Relaxed structures from a DFT study of these cases:
- the reaction Hf* + Cl* + Hdmae(g) → Hf(dmae)* + HCl(g) (dmae = 2-dimethylaminoethoxide) at a top Hf atom (originally bonded to 4 O and 3 Cl) on chlorinated monoclinic HfO2(-111), with 9.2 Cl per nm²
- the reaction Hf(dmae)* + 3 Cl* → Hf vacancy + HfCl3(dmae)(g) (dmae = 2-dimethylaminoethoxide) at a top Hf atom (originally bonded to 4 O and 3 Cl) on chlorinated monoclinic HfO2(-111), with 9.2 Cl per nm²
- the reaction Hf* + 4 Cl* → Hf vacancy + HfCl4(g) at a top Hf atom (originally bonded to 4 O and 3 Cl) on chlorinated monoclinic HfO2(-111), with 9.2 Cl per nm²
- the reaction Hf* + 4 Cl* + Hdmae(g) → Hf vacancy + HfCl3(dmae)(g) + HCl(g) (dmae = 2-dimethylaminoethoxide) at a top Hf atom (originally bonded to 4 O and 3 Cl) on chlorinated monoclinic HfO2(-111), with 9.2 Cl per nm²
- a top Hf atom (originally bonded to 4 O and 3 Cl) carrying 1 dmae (the surface has 1 Cl fewer; dmae = 2-dimethylaminoethoxide) on chlorinated monoclinic HfO2(-111), with 9.2 Cl per nm²

They can include metastable forms and reference structures, such as a clean host or a free molecule. Learned potentials proposed many of the starting structures, and made any amorphous part.

A slab (C4Cl23H10Hf36NO61), relaxed in r2SCAN+rVV10 with the first 42 atoms held:
135
Lattice="11.8704 0 0 -4.9449 11.0328 0 0 0 30" pbc="T T F"
Cl 4.511 2.11 6
Cl -1.092 5.788 6.001
Cl 5.171 9.465 6
Cl -0.351 2.509 6.469
Cl 5.913 6.187 6.468
Cl 0.31 9.863 6.469
Cl 7.944 3.608 6.684
Cl 2.34 7.286 6.684
Cl -3.265 10.963 6.684
Cl 7.888 0.628 6.99
Cl 2.283 4.305 6.99
Cl -3.322 7.982 6.99
O 10.39 0.469 8.192
Hf 9.594 2.335 8.177
O 4.785 4.146 8.191
Hf 3.989 6.012 8.177
O -0.821 7.824 8.192
Hf -1.616 9.69 8.177
Hf 3.752 2.41 8.281
Hf -1.853 6.087 8.281
Hf 4.413 9.765 8.281
O 4.139 0.48 8.472
O -1.466 4.158 8.473
O 4.799 7.835 8.473
Hf 6.124 0.074 8.667
Hf 0.519 3.752 8.666
Hf 6.784 7.429 8.666
O 1.78 2.051 8.759
O 8.045 5.729 8.76
O 2.44 9.406 8.759
Hf 0.452 0.42 8.874
Hf 6.717 4.098 8.874
Hf 1.112 7.775 8.874
O 5.896 2.092 9.122
O 0.29 5.77 9.121
O 6.556 9.447 9.121
O -0.585 2.196 9.509
O 5.681 5.873 9.509
O 0.076 9.551 9.509
O 8.383 2.891 9.671
O 2.777 6.569 9.671
O -2.828 10.246 9.671
O 3.761 2.919 10.385
O -1.842 6.603 10.377
O 4.42 10.276 10.39
O 6.63 0.188 10.747
O 1.016 3.865 10.743
O 7.281 7.551 10.749
O 0.228 0.291 10.983
O 6.495 3.968 10.992
O 0.889 7.649 10.984
Hf 5.446 2.036 11.275
Hf -0.16 5.708 11.276
Hf 6.103 9.385 11.274
O -1.418 4.087 11.442
O 4.202 0.411 11.451
O 4.858 7.766 11.451
Hf -0.279 2.314 11.618
Hf 0.394 9.666 11.628
Hf 8.524 3.479 11.664
Hf 5.977 6.013 11.676
Hf 2.924 7.161 11.674
Hf -2.673 10.841 11.654
O 9.669 1.688 11.825
O 4.065 5.366 11.842
O -1.533 9.047 11.834
Hf 8.423 0.056 11.981
Hf 2.815 3.748 11.967
Hf -2.782 7.418 11.959
O 1.76 1.821 12.285
O 8.009 5.511 12.285
O 2.424 9.17 12.302
O 7.239 1.899 12.524
O 1.635 5.597 12.492
O -3.969 9.272 12.495
O 4.511 2.858 12.873
O -1.121 6.504 12.868
O 5.153 10.184 12.887
O -0.106 2.922 13.628
O 0.552 10.253 13.645
O 8.841 3.59 13.743
O 6.09 6.554 13.735
O 3.284 7.259 13.75
O -2.353 10.938 13.732
O 2.399 3.693 14.116
O -3.224 7.367 14.12
O 3.042 11.013 14.155
Hf 1.555 1.687 14.395
Hf 7.796 5.373 14.391
O 0.842 7.427 14.445
Hf 2.24 8.988 14.429
O 0.217 0.075 14.472
O 6.485 3.726 14.519
Hf -3.469 9.387 14.527
Hf 7.743 2.013 14.572
Hf 2.155 5.726 14.563
O 9.731 1.62 14.764
O -1.495 8.979 14.831
Hf 4.507 3.354 14.94
O 4.13 5.281 14.945
Hf 5.169 10.715 14.947
Hf -1.107 7.044 14.953
O 3.48 1.616 15.062
Hf -1.359 3.451 15.109
O -2.152 5.313 15.122
Hf -0.683 10.795 15.119
O 4.137 8.978 15.213
Hf 4.864 7.096 15.406
Cl 0.395 5.133 16.217
O 2.829 6.973 16.216
Cl 6.697 8.853 16.22
Cl 5.974 1.495 16.274
Cl 0.297 2.163 16.586
Cl 6.763 5.839 16.619
Cl 1.008 9.551 16.602
Cl 8.633 3.227 16.819
Cl -2.605 10.645 16.809
Cl 3.586 3.522 17.248
Cl 9.371 0.093 17.255
Cl -1.707 7.342 17.312
C 2.455 6.94 17.608
H 1.419 7.268 17.704
H 2.521 5.908 17.959
H 3.309 8.866 17.997
N 4.757 7.396 18.293
C 3.361 7.849 18.386
H 4.43 5.302 18.523
H 5.486 9.365 18.581
H 6.663 8.064 18.89
C 4.913 6.127 19.032
C 5.621 8.368 18.988
H 5.971 5.896 19.132
H 3.032 7.869 19.437
H 4.489 6.237 20.038
H 5.365 8.387 20.056

A slab (C4Cl23H10Hf36NO61), relaxed in r2SCAN+rVV10 with the first 42 atoms held:
135
Lattice="11.8704 0 0 -4.9449 11.0328 0 0 0 30" pbc="T T F"
Cl 4.511 2.11 6
Cl -1.092 5.788 6.001
Cl 5.171 9.465 6
Cl -0.351 2.509 6.469
Cl 5.913 6.187 6.468
Cl 0.31 9.863 6.469
Cl 7.944 3.608 6.684
Cl 2.34 7.286 6.684
Cl -3.265 10.963 6.684
Cl 7.888 0.628 6.99
Cl 2.283 4.305 6.99
Cl -3.322 7.982 6.99
O 10.39 0.469 8.192
Hf 9.594 2.335 8.177
O 4.785 4.146 8.191
Hf 3.989 6.012 8.177
O -0.821 7.824 8.192
Hf -1.616 9.69 8.177
Hf 3.752 2.41 8.281
Hf -1.853 6.087 8.281
Hf 4.413 9.765 8.281
O 4.139 0.48 8.472
O -1.466 4.158 8.473
O 4.799 7.835 8.473
Hf 6.124 0.074 8.667
Hf 0.519 3.752 8.666
Hf 6.784 7.429 8.666
O 1.78 2.051 8.759
O 8.045 5.729 8.76
O 2.44 9.406 8.759
Hf 0.452 0.42 8.874
Hf 6.717 4.098 8.874
Hf 1.112 7.775 8.874
O 5.896 2.092 9.122
O 0.29 5.77 9.121
O 6.556 9.447 9.121
O -0.585 2.196 9.509
O 5.681 5.873 9.509
O 0.076 9.551 9.509
O 8.383 2.891 9.671
O 2.777 6.569 9.671
O -2.828 10.246 9.671
O 3.763 2.916 10.387
O -1.843 6.602 10.387
O 4.42 10.283 10.387
O 6.628 0.192 10.75
O 1.016 3.865 10.744
O 7.287 7.549 10.745
O 0.23 0.292 10.983
O 6.494 3.966 10.987
O 0.888 7.646 10.989
Hf 5.445 2.03 11.28
Hf -0.162 5.706 11.279
Hf 6.1 9.388 11.276
O 4.197 0.407 11.447
O -1.419 4.087 11.441
O 4.853 7.768 11.432
Hf -0.279 2.315 11.621
Hf 5.985 6.001 11.634
Hf 0.392 9.666 11.631
Hf 8.523 3.489 11.674
Hf 2.927 7.163 11.673
Hf -2.677 10.836 11.658
O 9.666 1.698 11.835
O 4.067 5.364 11.839
O -1.534 9.041 11.842
Hf 8.429 0.06 11.98
Hf 2.823 3.739 11.969
Hf -2.786 7.409 11.974
O 1.754 1.823 12.292
O 8.002 5.51 12.301
O 2.424 9.176 12.299
O 7.237 1.912 12.528
O 1.633 5.584 12.494
O -3.968 9.271 12.5
O 4.508 2.841 12.885
O -1.126 6.48 12.89
O 5.16 10.203 12.876
O -0.122 2.925 13.638
O 0.546 10.259 13.643
O 6.098 6.589 13.651
O 3.261 7.25 13.742
O -2.348 10.951 13.741
O 8.837 3.608 13.767
O 2.398 3.689 14.126
O -3.226 7.375 14.139
O 3.043 11.018 14.155
Hf 1.546 1.69 14.404
Hf 7.763 5.398 14.442
Hf 2.245 9.005 14.426
O 0.216 0.075 14.473
Hf 2.145 5.718 14.538
O 0.852 7.421 14.462
Hf -3.466 9.397 14.536
Hf 7.734 2.018 14.568
O 6.471 3.742 14.553
O 9.718 1.621 14.793
O -1.492 8.977 14.834
O 4.125 5.3 14.91
Hf 4.495 3.361 14.974
Hf -1.106 7.042 14.972
Hf 5.167 10.715 14.967
O 3.451 1.629 15.129
Hf -1.378 3.46 15.118
O 4.179 8.949 15.121
Hf -0.681 10.8 15.131
O -2.207 5.331 15.222
Hf 4.987 7.077 15.287
O 6.668 6.049 16.136
Cl 0.382 5.087 16.184
Cl 6.688 8.883 16.24
Cl 5.973 1.483 16.259
Cl 0.282 2.139 16.596
Cl 1.008 9.569 16.595
Cl 2.817 6.993 16.709
Cl 8.602 3.16 16.839
Cl -2.602 10.615 16.823
Cl 3.77 3.638 17.312
Cl 4.425 10.995 17.279
Cl -1.483 7.392 17.361
H 8.045 5.357 17.516
C 7.288 6.13 17.454
H 7.803 7.084 17.53
H 5.7 5.049 18.374
C 6.281 5.955 18.552
N 5.367 7.09 18.632
H 6.968 8.472 18.813
H 3.7 5.862 19.007
H 5.368 9.114 19.187
C 6.011 8.239 19.274
C 4.196 6.731 19.433
H 6.835 5.818 19.498
H 3.497 7.568 19.452
H 6.195 8.031 20.339
H 4.49 6.5 20.468

A slab (C4Cl23H10Hf36NO61), relaxed in r2SCAN+rVV10 with the first 42 atoms held:
135
Lattice="11.8704 0 0 -4.9449 11.0328 0 0 0 30" pbc="T T F"
Cl 4.511 2.11 6
Cl -1.092 5.788 6.001
Cl 5.171 9.465 6
Cl -0.351 2.509 6.469
Cl 5.913 6.187 6.468
Cl 0.31 9.863 6.469
Cl 7.944 3.608 6.684
Cl 2.34 7.286 6.684
Cl -3.265 10.963 6.684
Cl 7.888 0.628 6.99
Cl 2.283 4.305 6.99
Cl -3.322 7.982 6.99
O 10.39 0.469 8.192
Hf 9.594 2.335 8.177
O 4.785 4.146 8.191
Hf 3.989 6.012 8.177
O -0.821 7.824 8.192
Hf -1.616 9.69 8.177
Hf 3.752 2.41 8.281
Hf -1.853 6.087 8.281
Hf 4.413 9.765 8.281
O 4.139 0.48 8.472
O -1.466 4.158 8.473
O 4.799 7.835 8.473
Hf 6.124 0.074 8.667
Hf 0.519 3.752 8.666
Hf 6.784 7.429 8.666
O 1.78 2.051 8.759
O 8.045 5.729 8.76
O 2.44 9.406 8.759
Hf 0.452 0.42 8.874
Hf 6.717 4.098 8.874
Hf 1.112 7.775 8.874
O 5.896 2.092 9.122
O 0.29 5.77 9.121
O 6.556 9.447 9.121
O -0.585 2.196 9.509
O 5.681 5.873 9.509
O 0.076 9.551 9.509
O 8.383 2.891 9.671
O 2.777 6.569 9.671
O -2.828 10.246 9.671
O 3.757 2.919 10.388
O -1.844 6.598 10.39
O 4.424 10.278 10.391
O 6.625 0.194 10.745
O 1.019 3.865 10.748
O 7.287 7.546 10.749
O 0.227 0.286 10.987
O 6.498 3.967 10.989
O 0.885 7.645 10.983
Hf 5.438 2.034 11.275
Hf -0.158 5.708 11.286
Hf 6.1 9.382 11.286
O 4.191 0.409 11.449
O -1.413 4.086 11.45
O 4.854 7.764 11.443
Hf -0.273 2.313 11.622
Hf 5.987 6 11.639
Hf 0.385 9.672 11.619
Hf 8.529 3.477 11.668
Hf 2.92 7.152 11.662
Hf -2.683 10.833 11.666
O 9.673 1.687 11.834
O 4.068 5.366 11.8
O -1.538 9.046 11.834
Hf 8.428 0.058 11.978
Hf 2.819 3.749 11.983
Hf -2.779 7.414 11.979
O 1.753 1.816 12.295
O 8.02 5.498 12.302
O 2.41 9.182 12.281
O 7.24 1.904 12.518
O 1.642 5.593 12.506
O -3.971 9.265 12.518
O 4.494 2.835 12.877
O -1.106 6.516 12.885
O 5.145 10.171 12.898
O -0.129 2.9 13.641
O 0.535 10.262 13.643
O 6.141 6.596 13.661
O 3.254 7.287 13.73
O 8.853 3.586 13.752
O -2.364 10.938 13.754
O 2.357 3.67 14.145
O -3.225 7.357 14.148
O 3.038 11.027 14.151
Hf 1.547 1.679 14.411
Hf 7.807 5.364 14.411
Hf 2.213 9.025 14.395
O 0.201 0.052 14.517
O 6.488 3.729 14.501
O 0.871 7.416 14.512
Hf 7.74 2.021 14.567
Hf 2.155 5.704 14.602
Hf -3.481 9.377 14.568
O 4.155 5.266 14.662
O 9.721 1.616 14.817
O -1.493 8.977 14.828
Hf 4.511 3.36 14.95
Hf -1.1 7.044 14.983
Hf 5.15 10.709 14.994
O 3.463 1.624 15.121
Hf -1.353 3.443 15.136
O -2.144 5.308 15.127
Hf -0.694 10.797 15.137
Hf 4.855 7.098 15.179
O 4.079 8.981 15.224
Cl 5.984 1.474 16.267
Cl 0.39 5.154 16.271
O 3.03 6.733 16.28
Cl 6.646 8.798 16.255
Cl 0.33 2.181 16.604
Cl 6.547 5.817 16.62
Cl 1.03 9.531 16.601
Cl 8.592 3.26 16.814
Cl -2.617 10.61 16.822
Cl 3.763 3.724 17.242
Cl 9.489 0.057 17.321
Cl -1.765 7.345 17.308
C 2.665 6.846 17.675
H 1.689 7.328 17.734
H 3.909 8.592 17.877
H 2.59 5.843 18.095
H 4.66 7.053 18.373
C 3.731 7.636 18.404
H 1.419 8.508 19.474
H 2.62 9.82 19.557
N 3.392 7.843 19.8
C 2.337 8.834 19.964
H 5 9.188 20.208
H 5.337 7.46 20.475
C 4.572 8.233 20.557
H 2.12 8.948 21.026
H 4.306 8.342 21.609

A slab (C4Cl23H10Hf36NO61), relaxed in r2SCAN+rVV10 with the first 42 atoms held:
135
Lattice="11.8704 0 0 -4.9449 11.0328 0 0 0 30" pbc="T T F"
Cl 4.511 2.11 6
Cl -1.092 5.788 6.001
Cl 5.171 9.465 6
Cl -0.351 2.509 6.469
Cl 5.913 6.187 6.468
Cl 0.31 9.863 6.469
Cl 7.944 3.608 6.684
Cl 2.34 7.286 6.684
Cl -3.265 10.963 6.684
Cl 7.888 0.628 6.99
Cl 2.283 4.305 6.99
Cl -3.322 7.982 6.99
O 10.39 0.469 8.192
Hf 9.594 2.335 8.177
O 4.785 4.146 8.191
Hf 3.989 6.012 8.177
O -0.821 7.824 8.192
Hf -1.616 9.69 8.177
Hf 3.752 2.41 8.281
Hf -1.853 6.087 8.281
Hf 4.413 9.765 8.281
O 4.139 0.48 8.472
O -1.466 4.158 8.473
O 4.799 7.835 8.473
Hf 6.124 0.074 8.667
Hf 0.519 3.752 8.666
Hf 6.784 7.429 8.666
O 1.78 2.051 8.759
O 8.045 5.729 8.76
O 2.44 9.406 8.759
Hf 0.452 0.42 8.874
Hf 6.717 4.098 8.874
Hf 1.112 7.775 8.874
O 5.896 2.092 9.122
O 0.29 5.77 9.121
O 6.556 9.447 9.121
O -0.585 2.196 9.509
O 5.681 5.873 9.509
O 0.076 9.551 9.509
O 8.383 2.891 9.671
O 2.777 6.569 9.671
O -2.828 10.246 9.671
O 3.759 2.924 10.388
O -1.844 6.598 10.389
O 4.422 10.276 10.392
O 6.621 0.19 10.748
O 1.022 3.869 10.749
O 7.286 7.552 10.743
O 0.229 0.285 10.992
O 6.492 3.963 10.984
O 0.887 7.645 10.982
Hf 5.436 2.033 11.283
Hf -0.164 5.712 11.283
Hf 6.1 9.379 11.282
O 4.849 7.763 11.43
O 4.185 0.409 11.462
O -1.41 4.085 11.452
Hf -0.269 2.315 11.621
Hf 5.99 5.993 11.62
Hf 0.381 9.669 11.62
Hf 8.53 3.471 11.66
Hf 2.922 7.159 11.667
Hf -2.689 10.827 11.684
O 9.679 1.68 11.826
O 4.068 5.371 11.835
O -1.547 9.048 11.828
Hf 8.423 0.058 11.978
Hf 2.825 3.744 11.983
Hf -2.786 7.422 11.983
O 1.761 1.821 12.3
O 8.025 5.493 12.272
O 2.404 9.178 12.291
O 7.241 1.906 12.512
O 1.645 5.598 12.516
O -3.993 9.258 12.537
O 4.502 2.846 12.882
O -1.104 6.533 12.878
O 5.141 10.156 12.903
O -0.104 2.913 13.636
O 6.144 6.607 13.618
O 0.513 10.241 13.645
O 8.853 3.579 13.736
O 3.277 7.3 13.754
O -2.409 10.924 13.771
O -3.241 7.341 14.132
O 3.026 11.028 14.132
O 2.397 3.698 14.153
Hf 1.549 1.678 14.415
Hf 7.831 5.352 14.379
Hf 2.191 9.038 14.413
O 0.193 0.073 14.547
O 6.483 3.739 14.507
O 0.875 7.415 14.492
Hf 7.745 2.017 14.567
Hf 2.173 5.718 14.578
Hf -3.576 9.346 14.615
O 9.733 1.612 14.777
O 4.164 5.329 14.836
O -1.556 8.966 14.839
Hf 4.512 3.383 14.983
Hf -1.1 7.049 14.97
Hf 5.151 10.689 14.98
O 3.458 1.633 15.119
Hf -1.346 3.435 15.122
O -2.123 5.303 15.085
Hf 4.962 7.196 15.14
Hf -0.732 10.784 15.125
O 4.045 9.006 15.251
O 6.51 8.819 15.755
Cl 5.988 1.441 16.235
Cl 0.386 5.144 16.235
Cl 6.707 5.941 16.545
Cl 0.327 2.185 16.614
Cl 0.931 9.5 16.609
Cl 8.584 3.289 16.787
Cl 2.952 6.884 16.796
Cl -2.634 10.61 16.824
Cl 9.354 0.168 17.254
Cl 3.887 3.669 17.31
Cl -1.817 7.302 17.301
C 6.717 8.922 17.26
H 7.652 8.404 17.466
H 6.827 9.98 17.479
H 5.395 7.328 18.022
H 4.689 8.946 17.982
C 5.607 8.395 18.159
H 7.729 7.375 19.351
N 6.068 8.659 19.513
C 6.901 7.582 20.029
H 4.391 9.794 20.032
H 6.33 6.649 20.173
C 4.966 8.951 20.415
H 4.289 8.09 20.547
H 7.322 7.881 20.989
H 5.366 9.221 21.393

A slab (C4Cl23H10Hf36NO61), relaxed in r2SCAN+rVV10 with the first 42 atoms held:
135
Lattice="11.8704 0 0 -4.9449 11.0328 0 0 0 30" pbc="T T F"
Cl 4.511 2.11 6
Cl -1.092 5.788 6.001
Cl 5.171 9.465 6
Cl -0.351 2.509 6.469
Cl 5.913 6.187 6.468
Cl 0.31 9.863 6.469
Cl 7.944 3.608 6.684
Cl 2.34 7.286 6.684
Cl -3.265 10.963 6.684
Cl 7.888 0.628 6.99
Cl 2.283 4.305 6.99
Cl -3.322 7.982 6.99
O 10.39 0.469 8.192
Hf 9.594 2.335 8.177
O 4.785 4.146 8.191
Hf 3.989 6.012 8.177
O -0.821 7.824 8.192
Hf -1.616 9.69 8.177
Hf 3.752 2.41 8.281
Hf -1.853 6.087 8.281
Hf 4.413 9.765 8.281
O 4.139 0.48 8.472
O -1.466 4.158 8.473
O 4.799 7.835 8.473
Hf 6.124 0.074 8.667
Hf 0.519 3.752 8.666
Hf 6.784 7.429 8.666
O 1.78 2.051 8.759
O 8.045 5.729 8.76
O 2.44 9.406 8.759
Hf 0.452 0.42 8.874
Hf 6.717 4.098 8.874
Hf 1.112 7.775 8.874
O 5.896 2.092 9.122
O 0.29 5.77 9.121
O 6.556 9.447 9.121
O -0.585 2.196 9.509
O 5.681 5.873 9.509
O 0.076 9.551 9.509
O 8.383 2.891 9.671
O 2.777 6.569 9.671
O -2.828 10.246 9.671
O 3.768 2.924 10.389
O -1.879 6.593 10.418
O 4.456 10.278 10.378
O 6.617 0.21 10.737
O 1.003 3.847 10.733
O 7.292 7.543 10.759
O 0.24 0.273 10.997
O 6.5 3.987 10.966
O 0.876 7.646 10.996
Hf 5.434 2.029 11.276
Hf -0.192 5.707 11.281
Hf 6.125 9.364 11.275
O 4.855 7.765 11.407
O 4.201 0.408 11.489
O -1.417 4.082 11.497
Hf -0.264 2.294 11.602
Hf 5.974 5.98 11.564
Hf 0.401 9.656 11.642
Hf 8.518 3.485 11.692
Hf 2.915 7.195 11.703
Hf -2.672 10.805 11.694
O 9.668 1.696 11.843
O 4.065 5.376 11.841
O -1.545 9.036 11.825
Hf 8.393 0.088 11.915
Hf 2.815 3.764 11.97
Hf -2.769 7.417 12.052
O 2.458 9.216 12.237
O 1.784 1.82 12.294
O 7.94 5.509 12.397
O 1.588 5.56 12.444
O 7.223 1.984 12.479
O -3.956 9.249 12.584
O 4.534 2.877 12.892
O -1.121 6.519 12.927
O 5.167 10.174 12.878
O -0.161 2.749 13.613
O 0.505 10.08 13.635
O 3.019 7.262 13.732
O 8.85 3.558 13.823
O -2.317 10.965 13.799
O 8.01 0.064 13.986
Cl 5.777 6.72 13.997
O 2.531 3.747 14.099
O -3.219 7.314 14.266
Hf 1.524 1.676 14.392
Hf 7.842 5.342 14.528
Hf 1.862 5.74 14.507
Hf 2.244 9.033 14.453
O 0.246 0.108 14.572
Hf 7.599 1.977 14.603
O 6.475 3.848 14.735
Hf -3.436 9.374 14.697
Hf 5.101 10.655 14.826
O 5.695 1.435 14.988
Hf 4.524 3.198 14.961
O 0.059 5.067 14.999
O 0.882 7.496 14.966
O -1.469 8.929 14.969
Hf -1.293 3.493 15.084
Hf -1.101 6.912 15.13
Hf -0.636 10.88 15.128
O 9.645 1.57 15.238
O 3.287 1.686 15.409
O 3.852 9.296 15.518
O 9.533 5.186 15.553
Cl 3.569 5.43 16.238
Cl 6.552 8.963 16.263
Cl 0.428 2.527 16.647
Cl 1.097 9.987 16.691
Cl -2.551 10.529 16.93
Cl 7.034 5.865 17.006
Cl 7.936 2.527 17.175
O 4.914 3.142 17.251
H 3.069 2.181 17.476
Cl -1.112 7.103 17.515
C 3.854 2.611 18.092
H 4.905 0.776 18.305
Hf 6.343 4.034 18.496
H 3.421 3.424 18.682
C 4.477 1.544 18.949
H 7.035 0.761 19.051
H 3.744 1.065 19.606
Cl 4.86 5.507 19.572
N 5.588 2.14 19.749
C 6.617 1.099 19.997
Cl 8.08 4.155 20.099
H 6.156 0.248 20.508
H 7.408 1.516 20.615
H 4.201 3.22 20.934
C 5.063 2.572 21.07
H 4.771 1.689 21.646
H 5.836 3.12 21.605

A slab (C4Cl23H10Hf36NO61), relaxed in r2SCAN+rVV10 with the first 42 atoms held:
135
Lattice="11.8704 0 0 -4.9449 11.0328 0 0 0 30" pbc="T T F"
Cl 4.511 2.11 6
Cl -1.092 5.788 6.001
Cl 5.171 9.465 6
Cl -0.351 2.509 6.469
Cl 5.913 6.187 6.468
Cl 0.31 9.863 6.469
Cl 7.944 3.608 6.684
Cl 2.34 7.286 6.684
Cl -3.265 10.963 6.684
Cl 7.888 0.628 6.99
Cl 2.283 4.305 6.99
Cl -3.322 7.982 6.99
O 10.39 0.469 8.192
Hf 9.594 2.335 8.177
O 4.785 4.146 8.191
Hf 3.989 6.012 8.177
O -0.821 7.824 8.192
Hf -1.616 9.69 8.177
Hf 3.752 2.41 8.281
Hf -1.853 6.087 8.281
Hf 4.413 9.765 8.281
O 4.139 0.48 8.472
O -1.466 4.158 8.473
O 4.799 7.835 8.473
Hf 6.124 0.074 8.667
Hf 0.519 3.752 8.666
Hf 6.784 7.429 8.666
O 1.78 2.051 8.759
O 8.045 5.729 8.76
O 2.44 9.406 8.759
Hf 0.452 0.42 8.874
Hf 6.717 4.098 8.874
Hf 1.112 7.775 8.874
O 5.896 2.092 9.122
O 0.29 5.77 9.121
O 6.556 9.447 9.121
O -0.585 2.196 9.509
O 5.681 5.873 9.509
O 0.076 9.551 9.509
O 8.383 2.891 9.671
O 2.777 6.569 9.671
O -2.828 10.246 9.671
O 3.757 2.925 10.387
O -1.867 6.601 10.376
O 4.442 10.281 10.411
O 6.631 0.197 10.747
O 1.011 3.843 10.742
O 7.272 7.544 10.75
O 0.251 0.302 11.008
O 6.497 3.962 10.967
O 0.878 7.651 10.995
Hf 5.444 2.021 11.259
Hf -0.178 5.702 11.277
Hf 6.102 9.377 11.303
O 4.191 0.411 11.463
O -1.415 4.076 11.482
Hf 5.959 5.971 11.545
O 4.859 7.758 11.466
Hf -0.255 2.316 11.636
Hf 0.397 9.662 11.628
Hf 8.533 3.445 11.674
Hf 2.898 7.171 11.723
Hf -2.676 10.838 11.685
O 9.683 1.677 11.839
O 4.057 5.377 11.791
O -1.555 9.056 11.822
Hf 8.415 0.062 11.989
Hf 2.831 3.772 12.002
Hf -2.776 7.441 11.971
O 7.944 5.502 12.323
O 2.44 9.205 12.277
O 1.777 1.859 12.382
O 7.262 1.931 12.515
O 1.58 5.575 12.454
O -3.985 9.272 12.549
O 4.534 2.853 12.832
O -1.17 6.502 12.87
O 5.162 10.15 12.948
O 0.496 10.147 13.605
O -0.169 2.735 13.683
O 8.921 3.592 13.782
O 3.05 7.261 13.762
O -2.405 10.941 13.779
Cl 5.683 6.521 14.073
O -3.247 7.325 14.121
O 3.076 11.011 14.138
O 2.74 3.991 14.193
Hf 7.865 5.327 14.378
Hf 2.196 9.014 14.435
Hf 1.427 1.604 14.472
Hf 7.639 2.005 14.647
O 6.535 3.826 14.579
Hf 1.841 5.795 14.593
O 0.755 7.584 14.641
Hf -3.452 9.337 14.639
O 0.172 0.001 14.744
Hf 4.593 3.178 14.913
O 0.006 5.111 14.959
Hf -1.152 6.953 15.027
O -1.518 8.962 14.958
Hf 5.064 10.672 14.986
O 5.742 1.435 15.051
O 9.708 1.571 15.102
Hf -0.662 10.917 15.085
Hf -1.356 3.563 15.167
O 3.277 1.694 15.257
O 9.465 5.316 15.52
O 3.887 9.056 15.678
Cl 6.866 8.342 16.309
Cl 0.554 2.71 16.63
Cl 1.027 9.946 16.599
Cl 2.705 6.408 16.788
Cl 8.291 3.054 16.913
Cl -2.613 10.631 16.87
Cl 4.646 3.759 17.202
O 5.07 10.593 17.163
Cl -0.978 7.135 17.419
Hf 4.457 8.631 17.641
H -0.152 0.469 17.891
H 10.244 1.453 17.942
C 10.647 0.451 18.09
H -4.323 9.657 18.536
Cl 5.414 6.659 18.552
Cl 2.633 8.951 19.056
C 7.147 9.321 19.485
C 5.398 11 19.481
H 7.343 8.257 19.586
N 5.682 9.551 19.564
H 9.285 0.112 19.705
H 10.937 0.521 20.218
H -4.226 9.867 20.294
H 5.381 7.98 20.932
C 5.251 9.059 20.892
H 4.206 9.301 21.058
H 5.866 9.531 21.666
